Relaxed structures: Fm-3m Ag(100) on Pm-3m K3OI(100)

13 cells of Ag(100) on 4 of K3OI(100), with [05-1] along [010]; the film is strained by +1.0% and +1.0% in the plane and −1.5% along its normal. The learned potential PET-MAD placed the film on the substrate, for up to three pairs of terminations. DFT then relaxed up to 6 Å on each side of the interface, with the rest of the substrate held and the rest of the film rigid, and the same atoms of each slab alone.

The interface (Ag78I16K48O16), relaxed in r2SCAN+rVV10:
158
Lattice="10.5163 0 0 0 10.5163 0 0 0 44.8" pbc="T T F"
K 2.632 2.629 6.91
K 7.89 2.629 6.91
K 2.632 7.887 6.91
K 7.89 7.887 6.91
I 5.254 0.002 7
I 10.512 0.002 7
I 5.254 5.26 7
I 10.512 5.26 7
O 2.634 2.631 9.436
O 7.892 2.631 9.436
O 2.634 7.889 9.436
O 7.892 7.889 9.436
K 2.624 0.001 9.499
K 7.882 0.001 9.499
K 0.012 2.636 9.494
K 5.27 2.636 9.494
K 2.624 5.259 9.499
K 7.882 5.259 9.499
K 0.012 7.894 9.494
K 5.27 7.894 9.494
I 0 0 12.092
I 5.258 0 12.092
K 2.629 2.629 12.092
K 7.887 2.629 12.092
I 0 5.258 12.092
I 5.258 5.258 12.092
K 2.629 7.887 12.092
K 7.887 7.887 12.092
K 2.629 0 14.721
K 7.887 0 14.721
K 0 2.629 14.721
O 2.629 2.629 14.721
K 5.258 2.629 14.721
O 7.887 2.629 14.721
K 2.629 5.258 14.721
K 7.887 5.258 14.721
K 0 7.887 14.721
O 2.629 7.887 14.721
K 5.258 7.887 14.721
O 7.887 7.887 14.721
I 0 0 17.35
I 5.258 0 17.35
K 2.629 2.629 17.35
K 7.887 2.629 17.35
I 0 5.258 17.35
I 5.258 5.258 17.35
K 2.629 7.887 17.35
K 7.887 7.887 17.35
K 2.629 0 19.98
K 7.887 0 19.98
K 0 2.629 19.98
O 2.629 2.629 19.98
K 5.258 2.629 19.98
O 7.887 2.629 19.98
K 2.629 5.258 19.98
K 7.887 5.258 19.98
K 0 7.887 19.98
O 2.629 7.887 19.98
K 5.258 7.887 19.98
O 7.887 7.887 19.98
I 5.255 0.002 22.514
I 10.514 -0.001 22.553
K 2.565 2.595 22.604
K 7.854 2.687 22.604
I -0.001 5.258 22.603
I 5.258 5.26 22.552
K 2.66 7.833 22.605
K 7.947 7.919 22.606
K 7.828 0.13 25.128
K 5.128 2.592 25.133
K 5.387 7.94 25.135
K 2.677 10.391 25.14
O 2.537 2.461 25.228
K 10.409 2.579 25.242
O 7.713 2.721 25.228
K 2.681 5.156 25.241
K 7.835 5.365 25.242
O 2.801 7.8 25.23
K 0.107 7.936 25.245
O 7.978 8.062 25.231
Ag 2.709 1.994 27.454
Ag 7.236 2.547 27.454
Ag 3.276 7.973 27.456
Ag 7.802 8.545 27.456
Ag 5.261 0.005 27.698
Ag 9.387 0.781 27.951
Ag 4.476 4.142 27.953
Ag 6.037 6.389 27.952
Ag 1.12 9.737 27.954
Ag 0.33 3.32 28.149
Ag 8.568 4.925 28.149
Ag 1.938 5.599 28.148
Ag 10.174 7.205 28.151
Ag 7.235 0.364 29.675
Ag 4.896 1.986 29.671
Ag 5.614 8.542 29.673
Ag 3.276 10.163 29.671
Ag 0.886 1.217 29.878
Ag 8.813 2.748 29.93
Ag 2.51 3.564 29.929
Ag 6.466 4.374 29.881
Ag 4.042 6.154 29.879
Ag 7.998 6.962 29.931
Ag 1.696 7.776 29.93
Ag 9.622 9.309 29.881
Ag 10.512 5.262 30.102
Ag 5.254 0.005 31.789
Ag 2.897 1.579 31.838
Ag 6.828 2.363 31.839
Ag 3.681 8.164 31.838
Ag 7.612 8.947 31.839
Ag 9.288 0.782 31.853
Ag 0.412 3.19 31.879
Ag 4.477 4.038 31.852
Ag 8.441 4.847 31.88
Ag 2.068 5.678 31.879
Ag 6.031 6.488 31.852
Ag 10.098 7.335 31.88
Ag 1.222 9.744 31.851
Ag 7.277 0.409 33.849
Ag 0.805 1.218 33.849
Ag 4.85 2.027 33.849
Ag 8.895 2.836 33.849
Ag 2.423 3.645 33.849
Ag 6.468 4.454 33.849
Ag 10.513 5.263 33.849
Ag 4.041 6.072 33.849
Ag 8.086 6.881 33.849
Ag 1.614 7.69 33.849
Ag 5.659 8.498 33.849
Ag 9.704 9.307 33.849
Ag 3.232 10.116 33.849
Ag 5.251 0.003 35.871
Ag 9.296 0.812 35.871
Ag 2.824 1.621 35.871
Ag 6.869 2.43 35.871
Ag 0.397 3.239 35.871
Ag 4.442 4.048 35.871
Ag 8.486 4.856 35.871
Ag 2.015 5.665 35.871
Ag 6.06 6.474 35.871
Ag 10.104 7.283 35.871
Ag 3.633 8.092 35.871
Ag 7.678 8.901 35.871
Ag 1.206 9.71 35.871
Ag 7.273 0.409 37.846
Ag 0.801 1.218 37.846
Ag 4.846 2.027 37.846
Ag 8.891 2.836 37.846
Ag 2.419 3.645 37.846
Ag 6.464 4.454 37.846
Ag 10.508 5.263 37.846
Ag 4.037 6.072 37.846
Ag 8.082 6.881 37.846
Ag 1.61 7.69 37.846
Ag 5.655 8.499 37.846
Ag 9.699 9.308 37.846
Ag 3.228 10.117 37.846

The strained slab of Fm-3m Ag(100) alone (Ag78), relaxed in r2SCAN+rVV10:
78
Lattice="10.5163 0 0 0 10.5163 0 0 0 23.04" pbc="T T F"
Ag 5.253 0.005 6.58
Ag 9.298 0.814 6.58
Ag 2.826 1.623 6.58
Ag 6.871 2.432 6.58
Ag 0.399 3.241 6.58
Ag 4.444 4.05 6.58
Ag 8.489 4.859 6.58
Ag 2.017 5.668 6.58
Ag 6.062 6.477 6.58
Ag 10.107 7.286 6.58
Ag 3.635 8.095 6.58
Ag 7.68 8.903 6.58
Ag 1.208 9.712 6.58
Ag 7.276 0.409 8.54
Ag 0.804 1.218 8.54
Ag 4.849 2.027 8.54
Ag 8.894 2.836 8.54
Ag 2.422 3.645 8.54
Ag 6.467 4.454 8.54
Ag 10.511 5.263 8.54
Ag 4.04 6.072 8.54
Ag 8.085 6.881 8.54
Ag 1.613 7.69 8.54
Ag 5.658 8.498 8.54
Ag 9.703 9.307 8.54
Ag 3.231 10.116 8.54
Ag 5.254 0.004 10.529
Ag 9.299 0.813 10.529
Ag 2.827 1.622 10.529
Ag 6.872 2.431 10.529
Ag 0.401 3.24 10.529
Ag 4.445 4.049 10.529
Ag 8.49 4.858 10.529
Ag 2.018 5.667 10.529
Ag 6.063 6.476 10.529
Ag 10.108 7.285 10.529
Ag 3.636 8.093 10.529
Ag 7.681 8.902 10.529
Ag 1.21 9.711 10.529
Ag 7.277 0.408 12.526
Ag 0.806 1.217 12.526
Ag 4.851 2.026 12.526
Ag 8.895 2.835 12.526
Ag 2.424 3.644 12.526
Ag 6.469 4.453 12.526
Ag 10.513 5.262 12.526
Ag 4.042 6.071 12.526
Ag 8.086 6.88 12.526
Ag 1.615 7.689 12.526
Ag 5.66 8.498 12.526
Ag 9.704 9.307 12.526
Ag 3.233 10.116 12.526
Ag 5.252 0.002 14.547
Ag 9.296 0.811 14.547
Ag 2.825 1.62 14.547
Ag 6.869 2.429 14.547
Ag 0.398 3.238 14.547
Ag 4.443 4.047 14.547
Ag 8.487 4.856 14.547
Ag 2.016 5.665 14.547
Ag 6.06 6.474 14.547
Ag 10.105 7.283 14.547
Ag 3.634 8.091 14.547
Ag 7.678 8.9 14.547
Ag 1.207 9.709 14.547
Ag 7.273 0.409 16.523
Ag 0.802 1.218 16.523
Ag 4.846 2.026 16.523
Ag 8.891 2.835 16.523
Ag 2.42 3.644 16.523
Ag 6.464 4.453 16.523
Ag 10.509 5.262 16.523
Ag 4.038 6.071 16.523
Ag 8.082 6.88 16.523
Ag 1.611 7.689 16.523
Ag 5.655 8.498 16.523
Ag 9.7 9.307 16.523
Ag 3.229 10.116 16.523

The interface (Ag78I16K48O16), relaxed in r2SCAN+rVV10:
158
Lattice="10.5163 0 0 0 10.5163 0 0 0 44.8" pbc="T T F"
K 2.631 0.004 6.678
K 7.889 0.004 6.678
K 0.005 2.63 6.682
K 5.264 2.63 6.682
K 2.631 5.262 6.678
K 7.889 5.262 6.678
K 0.005 7.888 6.682
K 5.264 7.888 6.682
O 2.628 2.628 6.814
O 7.886 2.628 6.814
O 2.628 7.886 6.814
O 7.886 7.886 6.814
I 5.256 5.254 9.321
I 10.514 5.254 9.321
I 5.256 10.513 9.321
I 10.514 10.513 9.321
K 2.623 2.627 9.389
K 7.881 2.627 9.389
K 2.623 7.885 9.389
K 7.881 7.885 9.389
K 2.629 0 11.999
K 7.887 0 11.999
K 0 2.629 11.999
O 2.629 2.629 11.999
K 5.258 2.629 11.999
O 7.887 2.629 11.999
K 2.629 5.258 11.999
K 7.887 5.258 11.999
K 0 7.887 11.999
O 2.629 7.887 11.999
K 5.258 7.887 11.999
O 7.887 7.887 11.999
I 0 0 14.628
I 5.258 0 14.628
K 2.629 2.629 14.628
K 7.887 2.629 14.628
I 0 5.258 14.628
I 5.258 5.258 14.628
K 2.629 7.887 14.628
K 7.887 7.887 14.628
K 2.629 0 17.257
K 7.887 0 17.257
K 0 2.629 17.257
O 2.629 2.629 17.257
K 5.258 2.629 17.257
O 7.887 2.629 17.257
K 2.629 5.258 17.257
K 7.887 5.258 17.257
K 0 7.887 17.257
O 2.629 7.887 17.257
K 5.258 7.887 17.257
O 7.887 7.887 17.257
I 0 0 19.886
I 5.258 0 19.886
K 2.629 2.629 19.886
K 7.887 2.629 19.886
I 0 5.258 19.886
I 5.258 5.258 19.886
K 2.629 7.887 19.886
K 7.887 7.887 19.886
K 2.638 0.001 22.528
K 0.001 2.626 22.486
O 2.629 2.631 22.517
K 5.258 2.625 22.501
O 7.888 2.628 22.501
K 2.634 5.262 22.524
K 7.886 5.258 22.502
K 0.005 7.887 22.514
O 2.632 7.89 22.538
K 5.261 7.883 22.52
O 7.891 7.886 22.519
K 7.886 10.514 22.503
I 5.292 0.01 25.032
I 10.511 0.036 25.031
K 7.899 2.628 25.026
I 5.262 5.228 25.027
I 10.488 5.249 25.029
K 2.618 2.634 25.053
K 2.625 7.894 25.093
K 7.9 7.886 25.057
Ag 6.227 0.314 28.056
Ag 10.256 1.127 28.061
Ag 5.413 4.343 28.053
Ag 9.444 5.159 28.061
Ag 2.973 5.977 28.145
Ag 0.56 7.596 28.139
Ag 4.594 8.387 28.137
Ag 2.181 10.01 28.133
Ag 3.778 1.926 28.167
Ag 7.837 2.736 28.207
Ag 1.377 3.542 28.153
Ag 7.028 6.791 28.166
Ag 8.643 9.193 28.158
Ag 8.24 0.703 30.082
Ag 1.751 1.511 30.086
Ag 5.805 2.33 30.082
Ag 9.868 3.141 30.083
Ag 3.402 3.959 30.088
Ag 7.429 4.764 30.085
Ag 0.948 5.561 30.096
Ag 5.008 6.362 30.096
Ag 9.06 7.168 30.088
Ag 2.577 7.996 30.088
Ag 6.611 8.819 30.088
Ag 0.147 9.623 30.096
Ag 4.207 10.422 30.095
Ag 6.221 0.316 32.072
Ag 10.255 1.121 32.072
Ag 3.783 1.928 32.073
Ag 7.836 2.734 32.071
Ag 1.372 3.54 32.073
Ag 5.415 4.348 32.072
Ag 9.449 5.155 32.072
Ag 2.978 5.974 32.073
Ag 7.029 6.788 32.073
Ag 0.557 7.592 32.073
Ag 4.597 8.393 32.073
Ag 8.642 9.198 32.073
Ag 2.176 10.015 32.073
Ag 8.24 0.713 34.062
Ag 1.768 1.521 34.062
Ag 5.813 2.33 34.062
Ag 9.857 3.139 34.062
Ag 3.386 3.948 34.062
Ag 7.431 4.757 34.062
Ag 0.959 5.566 34.062
Ag 5.004 6.375 34.062
Ag 9.049 7.184 34.062
Ag 2.577 7.993 34.062
Ag 6.622 8.802 34.062
Ag 0.15 9.611 34.062
Ag 4.195 10.42 34.062
Ag 6.214 0.306 36.084
Ag 10.258 1.115 36.084
Ag 3.787 1.924 36.084
Ag 7.832 2.733 36.084
Ag 1.36 3.542 36.084
Ag 5.405 4.351 36.084
Ag 9.449 5.16 36.084
Ag 2.978 5.969 36.084
Ag 7.023 6.778 36.084
Ag 0.551 7.587 36.084
Ag 4.596 8.396 36.084
Ag 8.64 9.205 36.084
Ag 2.169 10.014 36.084
Ag 8.235 0.713 38.059
Ag 1.764 1.522 38.059
Ag 5.809 2.331 38.059
Ag 9.853 3.14 38.059
Ag 3.382 3.949 38.059
Ag 7.426 4.758 38.059
Ag 0.955 5.566 38.059
Ag 5 6.375 38.059
Ag 9.044 7.184 38.059
Ag 2.573 7.993 38.059
Ag 6.617 8.802 38.059
Ag 0.146 9.611 38.059
Ag 4.191 10.42 38.059
